Relaxed surfaces of Tc2Ti13Hf2Ca15O48 (P1)

Miller indices refer to the conventional cell with roughly a = 10.8 Å, b = 11.0 Å, c = 9.4 Å, alpha = 90.0°, beta = 125.1°, gamma = 90.0°. A slab's termination, or an adsorbate's site, needn't be the most stable one. Unless it was free, the lattice is the bulk crystal's, which may come from another functional.

A (010) slab (15 Ca, 2 Hf, 48 O, 2 Tc and 13 Ti atoms, net moment 0.8 μB), relaxed in r2SCAN with the first 32 atoms held:
80
Lattice="9.3869 0 0 -3.1878 8.8277 0 0 0 25.5991" pbc="T T F"
Ca 0.003 3.287 11.202
Ca 3.131 7.808 11.17
O 4.447 2.98 11.308
O -1.935 7.319 11.252
Hf -0.034 6.618 11.432
Tc 6.182 8.825 11.424
Ti 6.227 2.197 11.52
Ti 3.1 4.404 11.504
O 8.02 1.462 11.561
O 1.879 5.885 11.604
Ca 3.094 1.125 11.716
Ca 6.142 5.425 11.711
O 1.966 3.287 12.534
O 5.575 0.753 12.566
O -0.668 5.052 12.604
O 5.009 7.705 12.589
O 0.925 0.731 13.037
O 6.616 3.296 13.017
O 4.039 5.119 13.027
O 0.322 7.754 13.1
Ca 7.78 1.055 13.972
Ca 1.495 5.488 13.981
O 3.381 1.456 14.091
O 6.499 5.852 14.051
Ti 1.494 2.184 14.232
Ti -1.585 4.471 14.225
Ti 4.626 6.652 14.2
Ti 4.631 0.019 14.258
O -0.263 2.932 14.297
O 2.854 7.367 14.306
Ca 4.731 3.336 14.405
Ca -1.606 7.775 14.494
O 0.69 0.699 7.755
O 6.659 3.097 7.771
O 3.433 5.341 7.886
O 0.711 7.267 7.915
O 3.354 1.349 8.423
O 6.346 5.821 8.424
Ca 7.752 1.082 8.482
O 3.217 7.962 8.483
Tc 1.533 5.482 8.63
Ti 1.424 1.964 8.699
Ti 7.587 4.215 8.733
Ti 1.427 8.728 8.746
O -0.241 2.982 8.815
Ti 4.55 6.482 8.758
Ca -1.655 7.607 8.756
Ca 4.58 3.248 8.893
O -0.313 5.546 9.635
O 2.208 3.82 9.727
O 5.816 1.26 9.833
O 5.372 8.108 9.787
O 1.226 1.19 10.356
O 6.959 3.764 10.369
O 4.276 5.651 10.368
O 0.752 8.22 10.391
O 5.865 1.226 15.293
O 2.27 3.725 15.273
O -0.411 5.656 15.291
O 5.411 8.12 15.287
O 1.162 1.188 15.793
O 7.048 3.699 15.8
O 4.276 5.645 15.808
O 0.729 8.142 15.832
Ca 3.026 7.72 16.739
Ca -0.075 3.187 16.762
Ti 6.187 1.994 16.932
Ti 6.01 8.668 16.936
Hf 2.959 4.325 17.009
Ti -0.12 6.405 16.953
O -1.627 7.687 17.043
O 4.782 3.342 17.148
Ca 6.242 5.472 17.076
Ca 3.051 1.024 17.185
O 8.029 1.375 17.191
O 1.727 5.948 17.304
O 5.336 0.77 17.848
O -0.931 5.145 17.843
O 5.139 7.458 17.844
O 1.978 2.936 17.893

A (010) slab (15 Ca, 2 Hf, 48 O, 2 Tc and 13 Ti atoms, net moment 2 μB), relaxed in r2SCAN with the first 32 atoms held:
80
Lattice="9.3869 0 0 -3.1878 8.8277 0 0 0 25.61" pbc="T T F"
Ca 7.758 1.065 11.183
O 3.374 1.476 11.319
Tc 1.529 5.519 11.306
O 6.501 5.871 11.354
Ti 4.683 0.09 11.473
Ti 1.51 2.254 11.456
Ti 7.752 4.393 11.484
Ti 4.643 6.584 11.5
O 2.822 7.344 11.521
O -0.286 2.924 11.563
Ca -1.636 7.81 11.648
Ca 4.734 3.343 11.747
O -0.36 5.452 12.515
O 5.853 1.112 12.574
O 2.193 3.71 12.563
O 5.252 8.109 12.564
O 1.182 1.128 13.038
O 6.9 3.688 13.03
O 4.29 5.53 13.041
O 0.616 8.177 13.024
Ca 3.131 7.808 13.938
Ca 0.003 3.287 13.969
O -1.935 7.319 14.02
O 4.447 2.98 14.076
Hf -0.034 6.618 14.2
Tc 6.182 8.825 14.192
O 8.02 1.462 14.328
Ti 6.227 2.197 14.288
Ti 3.1 4.404 14.272
O 1.879 5.885 14.372
Ca 3.094 1.125 14.484
Ca 6.142 5.425 14.479
O 1.038 1.343 7.83
O 7.105 3.66 7.827
O 4.198 5.895 7.796
O 0.884 8.005 7.865
O 4.453 2.866 8.344
O 1.373 5.395 8.447
O -1.815 7.453 8.519
O 7.808 1.121 8.642
Ca -0.061 3.359 8.569
Ca 3.167 7.819 8.562
Ti 6.295 2.414 8.733
Hf 3.227 4.493 8.657
Ti 0.177 0.143 8.761
Ti 0.019 6.79 8.786
Ca 3.17 1.073 8.902
Ca 6.26 5.64 8.921
O 1.924 3.141 9.848
O -0.878 5.1 9.849
O 5.474 0.704 9.864
O 5.074 7.613 9.904
O 0.79 0.72 10.393
O 6.6 3.175 10.391
O 3.993 5.061 10.389
O 0.319 7.613 10.409
O 5.485 0.665 15.277
O 1.904 3.204 15.278
O -0.785 5.003 15.303
O 4.992 7.599 15.299
O 0.823 0.68 15.898
O 6.576 3.136 15.876
O 3.906 5.036 15.878
O 0.318 7.596 15.996
Ca 7.853 1.1 16.801
Ca 1.564 5.559 16.839
Ti 4.852 0.084 16.9
O 3.22 1.262 16.938
Ti 1.583 2.389 16.902
Ti -1.431 4.48 16.928
Ti 4.691 6.793 16.908
O 6.299 5.597 16.951
O -0.279 2.93 17.195
Ca 4.6 3.201 17.198
O 2.854 7.374 17.177
Ca -1.688 7.614 17.19
O 5.738 1.249 17.882
O 2.37 3.62 17.883
O -0.559 5.642 17.9
O 5.495 8 17.895

A (20-1) slab (30 Ca, 4 Hf, 96 O, 4 Tc and 26 Ti atoms, net moment 2 μB), relaxed in r2SCAN with the first 64 atoms held:
160
Lattice="11.0023 0 0 -0.0065 15.364 0 0 0 25.4279" pbc="T T F"
O 2.606 5.727 10.948
O 8.144 5.734 10.94
O 2.643 13.435 10.945
O 8.106 13.449 10.939
Ti 2.781 3.867 11.33
Ca 5.253 9.63 11.28
Ca 10.726 9.606 11.287
Ti 8.261 11.581 11.322
Ti 2.79 0.033 11.433
Ti 8.249 0.058 11.374
Ca 10.761 1.886 11.391
Ca 5.26 1.977 11.41
Ti 8.275 3.861 11.43
Ca 5.749 5.724 11.39
Ti 2.755 7.72 11.37
Ti 8.289 7.665 11.423
Ti 2.811 11.586 11.402
Ca 0.268 13.478 11.384
Ca 0.267 5.773 11.506
Ca 5.751 13.455 11.495
O 2.855 1.901 11.83
O 2.861 9.581 11.803
O 8.311 9.592 11.848
O 8.355 1.913 11.858
O 9.813 11.877 12.432
O 4.335 4.133 12.524
O 9.823 4.154 12.495
O 4.301 7.307 12.454
O 9.833 7.349 12.487
O 4.335 11.84 12.492
O 4.319 15.049 12.504
O 9.826 15.044 12.482
O 7.123 7.231 12.903
O 1.655 11.876 12.942
O 7.068 11.925 12.941
O 7.072 4.134 12.955
O 1.576 4.162 12.975
O 1.585 7.319 12.963
O 1.591 15.028 12.95
O 7.076 15.063 12.973
O 0.161 9.526 13.58
O 5.647 9.67 13.589
O 5.583 1.906 13.703
O 0.121 1.958 13.671
Ca 2.965 5.729 14.023
Ca 8.541 5.728 14.023
Ca 3.05 13.466 14.031
Ca 8.439 13.508 14.027
Ti 5.547 0.009 14.116
Tc 10.989 0.013 14.094
Ca 2.534 1.922 14.139
Ti 0.081 3.848 14.1
Ti 5.49 3.849 14.103
Ti 0.063 7.676 14.09
Hf 5.515 7.686 14.083
Ca 2.539 9.614 14.121
Tc 8.098 9.601 14.084
Ti 5.606 11.539 14.088
Hf 10.992 11.513 14.079
Ca 7.979 1.944 14.151
O 10.871 5.755 14.482
O 5.384 13.451 14.476
O 5.34 5.69 14.574
O 10.812 13.472 14.597
O 7.456 0.24 7.805
O 7.45 3.652 7.799
O 1.902 4.008 7.774
O 1.735 7.577 7.759
O 7.282 7.668 7.788
O 1.767 11.626 7.806
O 7.276 11.592 7.796
O 1.86 15.149 7.816
O 5.043 1.994 8.011
O 0.099 1.789 8.203
O 5.308 9.608 8.312
O 10.86 9.692 8.307
Ca 2.794 1.964 8.438
Ca 8.419 9.619 8.444
Ca 2.858 9.593 8.493
Hf 0.214 3.771 8.644
O 5.352 13.449 8.592
Hf 5.676 0.149 8.676
Tc 8.236 1.929 8.666
Ti 5.872 3.562 8.699
O 5.493 5.746 8.728
Ca 3.062 5.755 8.676
Ca 8.3 5.763 8.671
O 10.671 5.756 8.749
Tc 0.144 7.723 8.7
Ti 5.796 7.706 8.731
Ti 0.285 11.52 8.734
Ti 5.773 11.456 8.698
Ca 3.008 13.37 8.714
Ca 8.419 13.521 8.659
Ti 0.357 15.36 8.677
O 10.741 13.452 8.753
O 3.839 0.281 9.814
O 9.237 0.403 9.775
O 9.261 3.395 9.762
O 3.796 7.883 9.786
O 9.309 7.971 9.827
O 3.829 11.304 9.791
O 9.282 11.283 9.807
O 3.862 3.572 9.859
O 6.523 11.303 10.348
O 1.033 0.194 10.366
O 6.499 0.22 10.448
O 1.032 3.564 10.403
O 6.513 3.63 10.422
O 0.978 7.9 10.403
O 6.538 7.91 10.364
O 1.031 11.308 10.371
O 3.802 0.242 15.112
O 9.26 0.268 15.117
O 3.771 3.586 15.13
O 9.299 3.59 15.104
O 3.713 7.917 15.115
O 9.262 7.979 15.071
O 9.184 11.242 15.107
O 3.801 11.277 15.106
O 6.561 0.209 15.675
O 1.108 0.252 15.72
O 1.058 3.637 15.681
O 6.572 3.595 15.67
O 1.008 7.907 15.677
O 6.513 11.325 15.704
O 6.572 7.876 15.834
O 1.099 11.273 15.79
Ti 3.008 0.055 16.733
Ti 8.516 3.792 16.72
O 8.115 5.751 16.671
Ti 8.476 7.773 16.709
Ti 3.003 11.464 16.716
O 2.597 13.45 16.698
Ti 8.505 0.047 16.771
Ti 3.008 3.802 16.769
Ca 5.744 5.736 16.813
Ca 0.138 5.765 16.763
O 2.507 5.759 16.772
Ti 2.997 7.706 16.784
Ti 8.47 11.477 16.784
Ca 5.643 13.437 16.765
O 8.014 13.447 16.767
Ca 0.229 13.458 16.83
Ca 0.155 1.933 16.995
Ca 5.642 1.923 16.983
Ca 0.177 9.592 17.09
Ca 5.65 9.614 17.088
O 2.554 1.948 17.193
O 8.043 1.9 17.176
O 2.564 9.55 17.21
O 8.023 9.649 17.273
O 4.504 3.921 17.678
O 9.988 3.89 17.673
O 4.489 7.576 17.681
O 9.961 7.64 17.655
O 4.469 11.577 17.694
O 9.986 11.61 17.654
O 4.484 15.316 17.672
O 9.996 15.292 17.672

A (001) slab (30 Ca, 4 Hf, 96 O, 4 Tc and 26 Ti atoms, net moment 4 μB), relaxed in r2SCAN with the first 61 atoms held:
160
Lattice="10.7869 0 0 -0.0156 11.0023 0 0 0 28.9446" pbc="T T F"
O 1.132 7.076 12.936
O 6.499 1.581 13.017
O 1.138 1.663 12.986
O 1.585 4.344 13.021
O 6.946 4.34 13.046
O 6.512 7.077 13.045
O 1.638 9.822 12.985
O 6.968 9.829 13.026
Ti 5.376 0.084 13.332
Ti 2.677 2.821 13.276
Ti 8.142 2.788 13.312
Ti 5.366 5.493 13.331
Ti 10.774 5.612 13.323
Ti 2.75 8.271 13.28
Ti 8.034 8.282 13.318
Hf -0.012 10.998 13.349
O 3.82 1.13 13.627
O 9.645 3.896 13.648
O 9.19 6.597 13.607
O 4.258 9.372 13.649
O 9.145 1.168 13.729
O 4.259 3.894 13.688
O 3.827 6.653 13.667
O 9.633 9.313 13.753
O 5.805 0.125 15.221
Ca 10.745 2.546 15.248
Ca 2.796 5.263 15.231
Ca 8.06 5.267 15.202
O 0.486 5.654 15.192
Ca 5.314 7.982 15.236
O 0.503 0.169 15.335
Ca 5.335 2.537 15.258
O 2.277 2.871 15.281
O 7.643 2.861 15.278
O 5.766 5.587 15.273
Tc -0.012 8.105 15.261
O 2.224 8.32 15.27
O 7.607 8.362 15.266
Ca 2.781 10.737 15.256
Ca 8.071 10.768 15.294
O 9.645 3.825 16.829
O 9.091 6.627 16.849
O 4.246 9.364 16.818
O 9.675 9.363 16.843
O 9.214 1.099 16.899
O 3.792 1.155 16.851
O 4.27 3.883 16.893
O 3.817 6.635 16.891
Ti 2.71 2.765 17.142
Ti 8.04 2.797 17.146
Ti 8.092 8.256 17.121
Ti 10.78 0.069 17.186
Hf -0.008 5.521 17.175
Ti 5.353 5.55 17.171
Ti 2.648 8.3 17.197
Tc 5.367 10.992 17.167
O 6.967 4.331 17.495
O 6.494 7.087 17.48
O 1.583 9.841 17.512
O 6.981 9.838 17.499
O 1.17 7.131 17.631
O 0.293 0.191 7.53
O 5.882 5.107 7.464
O 7.73 8.435 7.502
O 5.834 0.293 7.624
O 7.911 2.82 7.633
O 2.265 2.87 7.611
O 0.235 5.573 7.58
O 2.13 8.425 7.588
Ca 5.633 2.692 7.723
Ca 8.122 5.137 7.736
Ca 2.474 5.167 7.715
Ca 10.755 7.895 7.748
Ca 0.023 2.466 7.827
Tc 5.748 8.558 7.814
Ca 2.515 10.724 7.771
Ca 8.078 10.799 7.779
O 4.264 9.37 9.018
O 3.63 6.555 9.103
O 9.655 9.34 9.138
O 3.725 1.064 9.23
O 4.264 3.769 9.232
O 9.133 6.637 9.185
O 9.15 1.109 9.285
O 9.712 3.862 9.296
Hf 5.376 5.521 9.343
Ti 2.66 8.195 9.328
Ti 5.415 0.106 9.431
Ti 2.719 2.684 9.421
Ti 8.13 2.747 9.517
Ti 0.007 5.451 9.489
Ti 8.151 8.214 9.517
Tc 10.762 10.978 9.485
O 1.044 7.132 9.731
O 6.471 7.231 9.729
O 6.957 9.907 9.708
O 1.072 1.644 9.818
O 6.466 1.681 9.82
O 1.574 4.4 9.761
O 7.079 4.357 9.828
O 1.622 9.877 9.804
Ca 2.723 0.255 11.434
Ca 7.968 0.264 11.438
O 3.106 2.653 11.424
O 4.965 5.377 11.447
O 10.371 5.418 11.404
Ca 2.645 5.759 11.434
O 3.128 8.112 11.387
O 8.488 8.145 11.394
Ca 0.084 8.45 11.401
O 10.249 10.768 11.403
O 4.996 10.868 11.395
O 8.535 2.611 11.462
Ca 5.417 3.016 11.483
Ca 0.069 3.067 11.46
Ca 8.063 5.718 11.507
Ca 5.421 8.535 11.466
O 1.112 1.586 17.548
O 6.52 1.6 17.511
O 1.626 4.31 17.543
O 3.151 2.616 19.096
O 8.535 2.694 19.08
O 4.991 5.429 19.082
O 8.522 8.136 19.076
O 3.162 8.183 19.106
O 4.891 10.859 19.119
O 10.341 10.867 19.087
Ca 2.557 0.229 19.207
Ca 8.026 0.243 19.206
Ca 5.491 3.001 19.204
O 10.288 5.375 19.16
Ca 7.953 5.716 19.209
Ca 5.497 8.409 19.21
Ca 0.098 2.931 19.285
Ca 2.629 5.685 19.291
Ca 0.084 8.474 19.261
O 1.177 1.422 20.699
O 6.65 1.524 20.729
O 1.479 4.183 20.745
O 6.9 4.226 20.709
O 6.605 6.953 20.724
O 1.487 9.682 20.714
O 6.899 9.679 20.731
O 1.206 6.931 20.75
Ti 10.678 0.105 20.899
Ti 2.83 2.841 20.897
Ti 8.175 2.875 20.874
Ti 5.297 5.611 20.902
Ti 10.662 5.565 20.949
Ti 2.75 8.328 20.899
Ti 8.222 8.318 20.882
Hf 5.303 0.046 21.045
O 9.272 1.173 21.209
O 4.235 3.952 21.194
O 3.878 6.656 21.228
O 9.608 9.413 21.247
O 9.611 3.927 21.316
O 9.267 6.683 21.285
O 3.766 1.243 21.386
O 4.164 9.35 21.408

A (011) slab (30 Ca, 4 Hf, 96 O, 4 Tc and 26 Ti atoms, net moment 4 μB), relaxed in r2SCAN with the first 58 atoms held:
160
Lattice="10.7869 0 0 -5.4101 13.4161 0 0 0 27.381" pbc="T T F"
Tc -0.014 12.137 11.242
Ti -0.018 2.269 11.368
O -3.182 12.344 11.394
Ca 0.055 5.711 11.477
Ca 5.44 5.815 11.483
O -1.698 10.016 11.698
O 3.815 9.998 11.737
O 1.105 3.677 11.967
O 6.531 3.762 11.989
O 9.213 2.958 12.209
O 3.751 2.93 12.315
O 6.492 10.032 12.479
O 1.168 9.981 12.628
Ca 8.189 0.882 12.745
Ca 2.692 0.885 12.794
O 4.992 7.719 12.832
O 0.411 1.221 12.941
Ti 2.748 4.498 12.9
Ti 8.069 4.546 12.889
O -0.5 7.635 12.869
Ti -2.697 11.195 12.854
Ti 2.646 11.188 12.941
Ca -2.815 8.026 13.04
O 5.896 1.192 13.059
Ca 2.684 7.994 13.078
O 4.244 12.277 13.24
O -1.114 12.262 13.259
O 1.551 5.922 13.571
O 6.977 5.94 13.553
O -1.135 5.189 13.841
O 4.251 5.214 13.81
O -3.808 12.276 14.07
O 1.581 12.271 14.083
Ca 5.351 3.191 14.349
Ca -0.06 3.178 14.351
O -2.263 9.954 14.393
O 3.13 9.964 14.441
Ti 5.385 0.051 14.519
Ti -0.028 6.705 14.465
Ti 5.38 6.807 14.526
Ca 5.436 10.257 14.534
Tc 5.365 13.412 14.458
O 2.249 3.432 14.554
O 7.669 3.438 14.561
Ca 0.047 10.283 14.671
O 3.82 1.059 14.874
O 9.184 1.132 14.866
O 6.524 8.228 15.047
O 1.117 8.166 15.137
O 3.795 7.451 15.323
O -1.567 7.463 15.404
O 1.13 1.118 15.668
O 6.51 1.096 15.684
Ca 2.665 5.448 15.869
Ca 8.188 5.428 15.891
O 4.863 12.181 15.922
O -0.416 12.207 15.983
O 5.879 5.771 16.083
O 5.433 3.484 6.904
O 5.125 10.056 7.119
O 0.459 3.425 7.207
O -0.278 10.064 7.177
Ca -0.171 7.993 7.919
O 8.65 1.184 8.143
Ca 5.366 8.033 8.066
Ca 5.362 1.396 8.161
Tc 5.157 4.584 8.204
O 4.022 6.062 8.185
O 3.141 1.214 8.332
Ca 0.115 1.443 8.262
O -3.177 7.961 8.302
Ti 5.276 11.262 8.348
Ti -0.048 4.534 8.417
O -1.489 5.705 8.368
O 2.068 8.024 8.413
Ti -0.1 11.311 8.376
O 1.021 12.794 8.428
O -4.367 12.722 8.623
O -1.747 11.816 8.998
O 3.682 11.842 9.037
O 1.352 5.394 9.262
O 6.571 5.436 9.336
Ti 8.155 0.148 9.424
Ti 8.045 6.739 9.523
Ti 2.661 0.042 9.551
Ti 2.677 6.837 9.566
O -0.496 3.309 9.718
O 4.994 3.301 9.666
Ca -2.773 9.82 9.722
Ca 2.731 9.885 9.773
O 5.754 10.164 9.768
O 0.479 10.261 9.82
Ca 2.66 3.431 9.96
Ca 8.006 3.547 10.005
O -1.142 7.84 10.004
O 4.236 7.877 10.125
O 6.965 1.448 10.253
O 1.481 1.446 10.377
O 9.6 0.723 10.638
O 4.23 0.59 10.694
O 6.917 7.806 10.882
O 1.603 7.677 10.988
Ca 5.314 12.185 11.226
Hf 5.39 2.151 11.34
O 3.181 5.364 11.258
O 8.544 5.457 11.27
Hf -0.014 8.897 11.355
Ti 5.366 8.915 11.391
O 2.166 12.234 11.417
Ti 2.663 2.337 16
Ti 8.137 2.339 15.975
Ti -2.749 9.044 15.983
Ti 2.735 8.976 15.984
Ca -2.676 12.495 16.053
Ca 2.542 12.483 16.1
O 0.394 5.691 16.15
O -1.102 3.31 16.421
O 4.267 3.295 16.395
O -3.824 10.497 16.575
O 1.528 10.402 16.705
O -1.231 9.705 16.988
O 4.107 9.702 17.031
O 7.142 3.415 17.239
O 1.6 3.346 17.271
Ca -0.088 7.69 17.374
O 3.114 1.055 17.602
Ca 5.392 1.281 17.614
Ca 0.006 1.475 17.612
O 2.174 7.824 17.618
O 8.518 1.015 17.667
Hf 5.48 4.526 17.727
O 7.511 7.991 17.74
Ti 0.014 11.086 17.792
Hf 5.379 11.144 17.759
Ti 0.022 4.524 17.861
O -1.57 5.681 18.027
O 3.607 5.33 18.072
O 1.035 12.707 18.298
O -4.429 12.869 18.348
O -1.65 11.901 18.691
Tc 5.73 7.897 18.84
Ti 2.683 6.63 18.865
O 3.712 11.779 18.876
O 5.157 3.048 19.038
O -0.499 3.26 19.015
O 1.084 5.674 19.012
Ti 8.047 6.74 19.043
Ca 2.68 9.728 18.986
Ti 2.619 13.28 19.035
Ti -2.778 13.362 18.997
O 6.324 5.828 19.095
O 0.396 9.952 19.082
Ca 2.932 3.079 19.229
Ca -2.396 9.769 19.19
O 5.998 9.841 19.173
Ca 8.068 2.954 19.326
O 3.811 7.738 19.785
O -1.874 7.778 20.103
O 7.892 0.994 20.329
O 2.584 1.118 20.259

A (01-1) slab (30 Ca, 4 Hf, 96 O, 4 Tc and 26 Ti atoms, net moment 6 μB), relaxed in r2SCAN with the first 55 atoms held:
160
Lattice="10.7869 0 0 -5.408 13.4215 0 0 0 27.348" pbc="T T F"
Ti -2.752 8.978 11.269
O -0.401 5.515 11.361
O 4.894 5.521 11.452
Ca -2.716 12.147 11.466
Ca 2.781 12.1 11.453
O 1.132 7.77 11.647
O 6.512 7.833 11.735
O 9.184 0.756 11.948
O 3.82 0.738 12.019
O 1.13 1.504 12.237
O 6.51 1.511 12.264
O -1.597 7.761 12.47
O 3.827 7.842 12.488
Ca 0.047 3.593 12.684
Ti 5.385 0.058 12.844
Ca 5.449 3.552 12.779
Ti -0.013 6.791 12.801
O 2.224 10.126 12.847
O -3.18 10.158 12.821
O 3.134 3.28 12.94
Ti 5.366 6.698 12.875
Tc 5.367 13.403 12.874
O 8.524 3.262 12.983
Ca 5.314 9.83 13.013
Tc -0.012 9.945 12.963
O 1.585 5.579 13.28
O 6.946 5.59 13.302
O -1.112 11.881 13.541
O 4.246 11.869 13.52
O -3.806 12.647 13.807
O 1.583 12.657 13.816
O -1.142 5.57 14.05
O 4.259 5.591 14.084
Ca 2.699 1.308 14.263
Ca 7.97 1.317 14.285
O 0.486 7.896 14.31
Ti 2.677 4.476 14.36
Ti 8.142 4.47 14.409
O 5.766 7.887 14.415
Ti -2.695 11.133 14.402
Ti 2.648 11.212 14.44
O 10.273 0.931 14.534
O 4.994 0.997 14.531
Ca -2.727 7.584 14.54
Ca 2.796 7.598 14.566
O 1.138 3.36 14.785
O 6.499 3.311 14.858
O -1.696 9.642 15.112
O 3.817 9.672 15.141
O 6.494 10.381 15.366
O 1.17 10.502 15.464
O 3.82 3.29 15.616
O 9.145 3.38 15.678
Ca 5.438 12.387 15.862
Ca 0.049 12.525 15.885
O 8.641 0.977 7.136
O 2.946 1.12 7.142
O -2.914 7.77 7.081
O 2.419 7.859 7.147
Ca -2.825 9.843 7.885
Ca 2.736 9.893 7.995
Ca 8.236 2.976 8.112
Ca 2.515 3.048 8.23
O 1.42 11.995 8.187
O 6.015 3.108 8.282
O 0.258 3.204 8.348
Ti 2.583 6.624 8.346
O -0.667 9.833 8.314
O -4.042 12.009 8.315
O 3.654 5.087 8.439
Ti 7.977 6.637 8.37
O 4.961 9.893 8.36
Ti 2.686 13.341 8.365
Ti -2.805 13.415 8.385
O -1.717 5.135 8.655
O 0.97 6.02 8.996
O 6.332 6.181 9.009
O 4.049 12.446 9.224
O -1.333 12.686 9.21
Hf 5.349 4.428 9.49
Ti -0.095 4.45 9.546
Hf 0.041 11.19 9.521
Ti 5.48 11.182 9.504
O 2.118 1.169 9.706
O 7.701 1.167 9.679
Ca -0.019 8.066 9.686
O 3.123 7.628 9.796
O -2.29 7.693 9.799
Ca 5.333 8.117 9.816
Ca 5.402 1.138 9.942
Ca -0.137 1.074 10.021
O 1.621 9.938 10.062
O -3.794 9.994 10.089
O 4.122 2.963 10.336
O -1.219 3.072 10.478
O 1.542 3.72 10.659
O 6.928 3.736 10.785
O 4.208 10.052 10.918
O -1.162 10.075 10.981
O -4.948 12.4 11.15
O 0.511 12.495 11.198
Ti 2.631 2.345 11.346
Ca 2.59 5.767 11.288
Ca 8.092 5.752 11.344
Ti 8.07 2.348 11.365
Ti 2.702 8.998 11.377
O 2.263 5.606 15.869
O 7.63 5.593 15.902
Hf -0.014 2.191 16.037
Ti 5.42 2.222 15.993
Ca 0.023 5.43 15.999
Ti 5.323 8.827 16.009
Hf -0.01 8.9 16.045
O 3.169 12.179 16.02
Ca 5.317 5.407 16.132
O -2.246 12.133 16.112
O 1.633 1.026 16.393
O 7.003 1.115 16.422
O -1.151 7.316 16.672
O 4.195 7.437 16.653
O 6.882 8.076 16.894
O 4.324 1.052 17.176
O 1.547 8.247 17.205
Ca -2.917 10.15 17.296
Ca 2.736 10.316 17.393
O 9.682 1.192 17.506
Ca 2.786 3.13 17.517
O 0.548 3.595 17.531
O 5.709 3.405 17.57
Ca 7.977 3.127 17.66
Ti 8.078 6.701 17.714
O 5.027 9.946 17.665
O -0.687 9.975 17.704
Ti -2.64 13.413 17.675
Ti 8.067 0.056 17.855
Ti 2.76 6.842 17.932
O -4.111 12.142 18.042
O 1.195 12.117 17.968
O 3.664 5.086 18.226
O -1.668 5.079 18.335
O 6.424 5.896 18.552
O 3.732 12.172 18.83
O 1.041 6.106 18.86
Ti -0.124 11.246 18.919
O 7.407 1.187 19.032
O 2.353 1.324 18.957
Ti -0.031 4.616 18.976
O -2.398 7.83 19.045
Ti 5.335 11.249 18.955
O -1.436 12.546 19.032
Tc 5.23 4.518 19.16
O 3.451 7.73 19.214
Ca -0.119 8.146 19.196
Ca 5.699 8.132 19.185
Ca 5.164 1.218 19.311
Tc 0.315 1.515 19.316
O 0.401 10.145 20.136
O -0.075 3.345 20.212
O 5.884 10.168 20.175
O 5.115 3.353 20.436
